Relaxed structures from a DFT study of these cases:
- MoCl5 adsorbed on a full inhibitor layer of acetylacetone (enol) (bound by Hacac → C5H7O2* + ½ H2; 2.4 per nm²) on bare Pt(111)
- the reaction [C5H6O2]H* + MoCl5 → [C5H6O2]MoCl4* + HCl at a full inhibitor layer of acetylacetone (enol) (bound by Hacac → C5H7O2* + ½ H2; 2.4 per nm²) on bare Pt(111)
- the reaction MoCl5 → MoCl4* + Cl* at a full inhibitor layer of acetylacetone (enol) (bound by Hacac → C5H7O2* + ½ H2; 2.4 per nm²) on bare Pt(111)
- MoCl5 adsorbed on a full inhibitor layer of acetylacetone (enol) (bound by Hacac → C5H7O2* + ½ H2; 2.4 per nm²), less one molecule per cell, on bare Pt(111)
- the reaction MoCl5 → MoCl4* + Cl* at a full inhibitor layer of acetylacetone (enol) (bound by Hacac → C5H7O2* + ½ H2; 2.4 per nm²), less one molecule per cell, on bare Pt(111)

They can include metastable forms and reference structures, such as a clean host or a free molecule. Learned potentials proposed many of the starting structures, and made any amorphous part.

A slab (C15Cl5H21MoO6Pt100, net moment 0.6 μB), relaxed in r2SCAN+rVV10 with the first 50 atoms held:
148
Lattice="13.878 0 0 -6.939 12.0187 0 0 0 25" pbc="T T F"
Pt 0 1.602 6
Pt 2.776 1.602 6
Pt 5.551 1.602 6
Pt 8.327 1.602 6
Pt 11.102 1.602 6
Pt -1.388 4.006 6
Pt 1.388 4.006 6
Pt 4.163 4.006 6
Pt 6.939 4.006 6
Pt 9.715 4.006 6
Pt -2.776 6.41 6
Pt 0 6.41 6
Pt 2.776 6.41 6
Pt 5.551 6.41 6
Pt 8.327 6.41 6
Pt -4.163 8.814 6
Pt -1.388 8.814 6
Pt 1.388 8.814 6
Pt 4.163 8.814 6
Pt 6.939 8.814 6
Pt -5.551 11.217 6
Pt -2.776 11.217 6
Pt 0 11.217 6
Pt 2.776 11.217 6
Pt 5.551 11.217 6
Pt 1.388 0.801 8.266
Pt 4.163 0.801 8.266
Pt 6.939 0.801 8.266
Pt 9.715 0.801 8.266
Pt 12.49 0.801 8.266
Pt 0 3.205 8.266
Pt 2.776 3.205 8.266
Pt 5.551 3.205 8.266
Pt 8.327 3.205 8.266
Pt 11.102 3.205 8.266
Pt -1.388 5.609 8.266
Pt 1.388 5.609 8.266
Pt 4.163 5.609 8.266
Pt 6.939 5.609 8.266
Pt 9.715 5.609 8.266
Pt -2.776 8.012 8.266
Pt 0 8.012 8.266
Pt 2.776 8.012 8.266
Pt 5.551 8.012 8.266
Pt 8.327 8.012 8.266
Pt -4.163 10.416 8.266
Pt -1.388 10.416 8.266
Pt 1.388 10.416 8.266
Pt 4.163 10.416 8.266
Pt 6.939 10.416 8.266
Pt -1.368 2.426 10.508
Pt 1.423 2.384 10.528
Pt 6.927 2.375 10.549
Pt 9.716 2.385 10.476
Pt -2.74 4.809 10.541
Pt 0.003 4.785 10.534
Pt 2.784 4.778 10.501
Pt 5.542 4.775 10.496
Pt 8.324 4.791 10.481
Pt -1.402 7.195 10.511
Pt 1.377 7.232 10.503
Pt 4.165 7.199 10.47
Pt 6.972 7.199 10.496
Pt -5.526 9.63 10.521
Pt -2.763 9.605 10.48
Pt 0.027 9.622 10.549
Pt 2.764 9.597 10.526
Pt 5.564 9.605 10.477
Pt -6.914 12.012 10.514
Pt 4.174 12.004 10.461
Pt 8.323 0.01 10.581
Pt 4.165 2.366 10.636
Pt 9.716 7.163 10.574
Pt -4.155 12.012 10.572
Pt -1.354 12.016 10.577
Pt 11.149 1.548 12.735
Pt -0.019 1.582 12.749
Pt 9.738 3.989 12.679
Pt 0.038 6.385 12.742
Pt 2.778 6.383 12.741
Pt 5.527 6.434 12.71
Pt -1.372 8.772 12.748
Pt 2.863 11.185 12.748
Pt 1.376 3.984 12.786
Pt 6.946 4.001 12.753
Pt -4.147 8.778 12.777
Pt 4.214 8.794 12.762
Pt 6.945 8.779 12.753
Pt -2.746 11.131 12.766
Pt 5.56 11.188 12.761
Pt 8.401 1.545 12.855
Pt 4.144 3.998 12.854
Pt -2.749 6.418 12.926
Pt 8.315 6.376 12.871
Pt -5.566 11.134 12.923
Pt 5.536 1.518 12.95
Pt 2.715 1.553 12.97
Pt -1.401 3.957 12.974
Pt 1.449 8.739 12.954
Pt 0.043 11.134 12.95
C 2.345 1.437 15.038
C -2.671 6.447 15.016
C 0.188 10.863 15.02
H 10.968 3.759 15.109
C -1.861 4.053 15.095
C 1.4 8.637 15.128
C -5.788 11.233 15.068
H -6.724 11.78 15.149
H 1.368 1.891 15.189
Cl 8.75 2.2 15.2
Mo 6.709 3.57 15.212
Cl 4.499 4.568 15.19
Cl 7.834 5.843 15.175
C 1.38 10.076 15.221
C 2.336 0.016 15.294
H 11.987 1.29 15.315
C -1.655 5.472 15.308
H 10.212 6.125 15.315
H 0.443 8.151 15.301
H 5.961 9.601 15.345
H -0.728 10.35 15.314
Cl 5.548 1.524 15.382
H -2.424 7.441 15.384
H 3.135 1.975 15.55
O 2.473 10.729 15.53
H 0.294 11.844 15.469
H 2.056 5.914 15.646
C 8.066 9.888 15.685
H 3.197 10.018 15.651
O -3.525 11.454 15.74
C -0.973 3.153 15.848
O -0.523 5.884 15.807
C 2.551 7.978 15.786
O 3.631 8.573 15.913
H -3.774 10.462 15.861
H 0.02 5.031 16.002
O -4.752 9.315 15.983
C 6.744 9.304 16.046
H 6.799 8.22 16.119
C 12.391 1.797 16.2
O 0.137 3.541 16.247
C 2.344 6.642 16.409
H 13.173 1.206 16.671
H 11.555 1.914 16.898
H 3.251 6.319 16.908
H 6.47 9.699 17.033
H 1.518 6.709 17.122
Cl 6.935 3.9 17.52

A slab (C15Cl5H21MoO6Pt100, net moment 1.2 μB), relaxed in r2SCAN+rVV10 with the first 50 atoms held:
148
Lattice="13.878 0 0 -6.939 12.0187 0 0 0 25" pbc="T T F"
Pt 0 1.602 6
Pt 2.776 1.602 6
Pt 5.551 1.602 6
Pt 8.327 1.602 6
Pt 11.102 1.602 6
Pt -1.388 4.006 6
Pt 1.388 4.006 6
Pt 4.163 4.006 6
Pt 6.939 4.006 6
Pt 9.715 4.006 6
Pt -2.776 6.41 6
Pt 0 6.41 6
Pt 2.776 6.41 6
Pt 5.551 6.41 6
Pt 8.327 6.41 6
Pt -4.163 8.814 6
Pt -1.388 8.814 6
Pt 1.388 8.814 6
Pt 4.163 8.814 6
Pt 6.939 8.814 6
Pt -5.551 11.217 6
Pt -2.776 11.217 6
Pt 0 11.217 6
Pt 2.776 11.217 6
Pt 5.551 11.217 6
Pt 1.388 0.801 8.266
Pt 4.163 0.801 8.266
Pt 6.939 0.801 8.266
Pt 9.715 0.801 8.266
Pt 12.49 0.801 8.266
Pt 0 3.205 8.266
Pt 2.776 3.205 8.266
Pt 5.551 3.205 8.266
Pt 8.327 3.205 8.266
Pt 11.102 3.205 8.266
Pt -1.388 5.609 8.266
Pt 1.388 5.609 8.266
Pt 4.163 5.609 8.266
Pt 6.939 5.609 8.266
Pt 9.715 5.609 8.266
Pt -2.776 8.012 8.266
Pt 0 8.012 8.266
Pt 2.776 8.012 8.266
Pt 5.551 8.012 8.266
Pt 8.327 8.012 8.266
Pt -4.163 10.416 8.266
Pt -1.388 10.416 8.266
Pt 1.388 10.416 8.266
Pt 4.163 10.416 8.266
Pt 6.939 10.416 8.266
Pt 0.021 0 10.519
Pt 5.577 0.011 10.543
Pt -1.373 2.429 10.511
Pt 1.424 2.383 10.536
Pt 6.928 2.385 10.545
Pt 9.707 2.385 10.486
Pt -2.749 4.815 10.535
Pt -0.002 4.789 10.532
Pt 2.787 4.776 10.502
Pt 5.55 4.797 10.525
Pt 8.307 4.781 10.491
Pt -4.137 7.199 10.514
Pt -1.397 7.206 10.517
Pt 1.372 7.238 10.504
Pt 4.168 7.199 10.488
Pt 6.958 7.215 10.481
Pt -2.761 9.631 10.481
Pt 5.558 9.607 10.501
Pt 4.168 12.009 10.468
Pt 8.317 0.009 10.578
Pt 4.172 2.384 10.588
Pt -5.553 9.63 10.562
Pt 0.041 9.637 10.553
Pt 2.785 9.587 10.569
Pt -4.167 12.014 10.559
Pt 11.137 1.575 12.744
Pt 9.725 4.009 12.701
Pt 5.566 6.281 12.698
Pt 0.015 6.398 12.748
Pt 2.742 6.379 12.712
Pt 8.359 6.383 12.727
Pt -1.383 8.8 12.743
Pt -0.012 1.611 12.759
Pt 1.353 3.993 12.787
Pt 6.983 3.959 12.848
Pt -4.097 8.818 12.781
Pt 4.114 8.844 12.764
Pt 7.062 8.836 12.765
Pt -2.716 11.214 12.754
Pt 2.822 11.233 12.777
Pt 5.559 11.231 12.75
Pt 2.785 1.577 12.947
Pt 8.393 1.561 12.869
Pt 4.115 3.953 12.862
Pt -2.777 6.431 12.922
Pt 5.596 1.599 12.959
Pt -1.415 3.976 12.969
Pt 1.377 8.784 12.987
Pt -5.539 11.218 12.963
Pt -0.004 11.204 12.956
Cl 5.594 7.849 14.519
C 2.671 1.459 15.034
C -2.909 6.394 15.022
C -0.159 10.965 15.032
H 10.977 3.702 15.119
C -1.881 4.086 15.084
C 1.211 8.838 15.143
C -5.759 11.446 15.098
H 0.351 0.127 15.152
Cl 8.675 2.054 15.242
Mo 6.576 3.303 15.216
Cl 4.368 4.334 15.224
H 9.993 5.957 15.232
H -1.046 10.354 15.195
C 2.47 0.052 15.27
H 1.81 2.071 15.301
C -1.805 5.52 15.299
H 0.281 8.282 15.262
C 1.067 10.276 15.327
H 12.147 1.34 15.39
H 1.963 6.176 15.362
H -2.79 7.396 15.427
H 3.599 1.818 15.462
H -0.226 11.943 15.495
O -3.454 11.352 15.678
C -0.907 3.271 15.829
O -0.702 6.034 15.778
H 5.767 10.3 15.829
H -3.814 10.413 15.816
O 2.068 10.969 15.78
H -0.074 5.242 15.939
C 2.355 8.226 15.852
C 7.91 10.205 15.876
H 2.813 10.282 15.981
O -5.031 9.432 16.101
C 12.543 1.901 16.245
O 0.188 3.738 16.177
C 2.303 6.783 16.207
O 3.312 8.919 16.233
Cl 7.525 5.097 16.277
H 3.28 6.449 16.544
C 6.573 10.036 16.517
H -0.508 1.375 16.717
Cl 5.74 1.768 16.74
H 6.439 9.029 16.901
H 11.721 2 16.961
H 1.579 6.658 17.019
H 6.527 10.743 17.354

A slab (C15Cl5H21MoO6Pt100, net moment 1.1 μB), relaxed in r2SCAN+rVV10 with the first 50 atoms held:
148
Lattice="13.878 0 0 -6.939 12.0187 0 0 0 25" pbc="T T F"
Pt 0 1.602 6
Pt 2.776 1.602 6
Pt 5.551 1.602 6
Pt 8.327 1.602 6
Pt 11.102 1.602 6
Pt -1.388 4.006 6
Pt 1.388 4.006 6
Pt 4.163 4.006 6
Pt 6.939 4.006 6
Pt 9.715 4.006 6
Pt -2.776 6.41 6
Pt 0 6.41 6
Pt 2.776 6.41 6
Pt 5.551 6.41 6
Pt 8.327 6.41 6
Pt -4.163 8.814 6
Pt -1.388 8.814 6
Pt 1.388 8.814 6
Pt 4.163 8.814 6
Pt 6.939 8.814 6
Pt -5.551 11.217 6
Pt -2.776 11.217 6
Pt 0 11.217 6
Pt 2.776 11.217 6
Pt 5.551 11.217 6
Pt 1.388 0.801 8.266
Pt 4.163 0.801 8.266
Pt 6.939 0.801 8.266
Pt 9.715 0.801 8.266
Pt 12.49 0.801 8.266
Pt 0 3.205 8.266
Pt 2.776 3.205 8.266
Pt 5.551 3.205 8.266
Pt 8.327 3.205 8.266
Pt 11.102 3.205 8.266
Pt -1.388 5.609 8.266
Pt 1.388 5.609 8.266
Pt 4.163 5.609 8.266
Pt 6.939 5.609 8.266
Pt 9.715 5.609 8.266
Pt -2.776 8.012 8.266
Pt 0 8.012 8.266
Pt 2.776 8.012 8.266
Pt 5.551 8.012 8.266
Pt 8.327 8.012 8.266
Pt -4.163 10.416 8.266
Pt -1.388 10.416 8.266
Pt 1.388 10.416 8.266
Pt 4.163 10.416 8.266
Pt 6.939 10.416 8.266
Pt 0.022 -0.001 10.521
Pt 5.577 0.01 10.541
Pt -1.372 2.428 10.51
Pt 1.423 2.384 10.536
Pt 6.927 2.385 10.545
Pt 9.708 2.385 10.486
Pt -2.749 4.815 10.533
Pt -0.003 4.789 10.532
Pt 2.785 4.778 10.502
Pt 5.55 4.797 10.526
Pt 8.306 4.782 10.491
Pt -4.137 7.2 10.513
Pt -1.398 7.206 10.518
Pt 1.371 7.237 10.504
Pt 4.168 7.199 10.487
Pt 6.957 7.216 10.481
Pt -2.761 9.631 10.481
Pt 5.558 9.607 10.501
Pt 4.169 12.008 10.469
Pt 8.317 0.01 10.578
Pt 4.171 2.385 10.589
Pt -5.553 9.631 10.563
Pt 0.041 9.635 10.553
Pt 2.785 9.587 10.569
Pt -4.166 12.016 10.559
Pt 11.137 1.575 12.743
Pt 9.725 4.01 12.698
Pt 5.566 6.284 12.698
Pt 2.741 6.382 12.713
Pt 8.359 6.386 12.726
Pt -1.383 8.8 12.744
Pt -0.012 1.61 12.761
Pt 1.352 3.995 12.787
Pt 0.015 6.4 12.75
Pt -4.097 8.817 12.781
Pt 4.113 8.846 12.765
Pt 7.061 8.837 12.767
Pt -2.717 11.213 12.753
Pt 2.822 11.233 12.777
Pt 5.559 11.232 12.753
Pt 2.78 1.578 12.948
Pt 8.392 1.562 12.867
Pt 4.112 3.956 12.86
Pt 6.984 3.962 12.851
Pt -2.777 6.432 12.923
Pt 5.592 1.599 12.954
Pt -1.414 3.977 12.968
Pt 1.378 8.785 12.988
Pt -5.538 11.217 12.964
Pt -0.004 11.205 12.954
Cl 5.592 7.85 14.521
C 2.652 1.47 15.036
C -2.915 6.385 15.023
C -0.159 10.965 15.03
H 10.972 3.693 15.116
C -1.886 4.078 15.083
C 1.21 8.838 15.143
C -5.736 11.426 15.105
H 0.358 0.086 15.175
Cl 8.672 2.061 15.24
Mo 6.568 3.318 15.211
Cl 4.356 4.35 15.223
H 9.987 5.946 15.231
H -1.044 10.353 15.193
C 2.481 0.059 15.268
H 1.776 2.064 15.297
C -1.811 5.511 15.301
H 0.279 8.283 15.261
C 1.068 10.276 15.325
H 12.147 1.33 15.381
H 1.968 6.176 15.368
H -2.799 7.386 15.432
H 3.57 1.85 15.468
H -0.226 11.943 15.492
O -3.424 11.378 15.661
C -0.914 3.261 15.828
O -0.708 6.025 15.781
H -3.763 10.43 15.793
O 2.069 10.97 15.776
H -0.081 5.232 15.942
C 2.352 8.227 15.856
H 5.825 10.247 15.892
C 7.973 10.174 15.875
H 2.813 10.283 15.977
O -4.948 9.42 16.077
C 12.537 1.89 16.239
O 0.18 3.729 16.179
C 2.295 6.786 16.217
O 3.312 8.919 16.232
Cl 7.518 5.092 16.302
C 6.655 9.969 16.546
H 3.266 6.453 16.57
H -0.516 1.364 16.716
Cl 5.734 1.774 16.722
H 6.545 8.948 16.901
H 11.71 1.986 16.95
H 1.557 6.664 17.017
H 6.629 10.646 17.408
